Relaxed crystal structures

CaMgBr4 (R-3m), relaxed in r2SCAN+rVV10:
{"group": "R-3m", "cell": {"a": 4.006, "c": 37.842}, "sites": [["Ca", "3a", 0, 0, 0], ["Mg", "3b", 0, 0, 0.5], ["Br", "6c", 0, 0, 0.2046], ["Br", "6c", 0, 0, 0.3773]]}

CaZnBr4 (I41/a), relaxed in r2SCAN+rVV10:
{"group": "I4_1/a", "origin": 2, "cell": {"a": 6.68, "c": 14.783}, "sites": [["Ca", "4b", 0, 0.25, 0.625], ["Zn", "4a", 0, 0.25, 0.125], ["Br", "16f", 0.1689, 0.9842, 0.2065]]}

CaBeI4 (I41/a), relaxed in r2SCAN+rVV10:
{"group": "I4_1/a", "origin": 2, "cell": {"a": 6.982, "c": 16.375}, "sites": [["Ca", "4b", 0, 0.25, 0.625], ["Be", "4a", 0, 0.25, 0.125], ["I", "16f", 0.1598, -0.0037, 0.2014]]}

CaBeI4 (Cmcm), relaxed in r2SCAN+rVV10:
{"group": "Cmcm", "cell": {"a": 8.26, "b": 11.788, "c": 9.031}, "sites": [["Ca", "4a", 0, 0, 0], ["Be", "4c", 0, 0.3555, 0.25], ["I", "8f", 0, 0.2608, 0.0203], ["I", "8g", 0.2352, 0.4925, 0.25]]}

CaPbF4 (I41/amd), relaxed in r2SCAN+rVV10:
{"group": "I4_1/amd", "origin": 2, "cell": {"a": 5.691, "c": 11.199}, "sites": [["Ca", "4a", 0, 0.75, 0.125], ["Pb", "4b", 0, 0.25, 0.375], ["F", "16f", 0.2293, 0, 0]]}

CaCdCl4 (R-3m), relaxed in r2SCAN+rVV10:
{"group": "R-3m", "cell": {"a": 3.949, "c": 34.635}, "sites": [["Ca", "3a", 0, 0, 0], ["Cd", "3b", 0, 0, 0.5], ["Cl", "6c", 0, 0, 0.2063], ["Cl", "6c", 0, 0, 0.3756]]}

CaMgBr4 (P2/m), relaxed in r2SCAN+rVV10:
{"group": "P2/m", "cell": {"a": 7.01, "b": 4, "c": 6.27, "beta": 89.53}, "sites": [["Mg", "1a", 0, 0, 0], ["Ca", "1e", 0.5, 0.5, 0], ["Br", "2n", 0.1486, 0.5, 0.239], ["Br", "2m", 0.686, 0, 0.2502]]}

CaWO4 (I41/amd), relaxed in r2SCAN+rVV10:
{"group": "I4_1/amd", "origin": 2, "cell": {"a": 7.334, "c": 6.616}, "sites": [["Ca", "4a", 0, 0.75, 0.125], ["W", "4b", 0, 0.25, 0.375], ["O", "16h", 0, 0.4405, 0.2093]]}
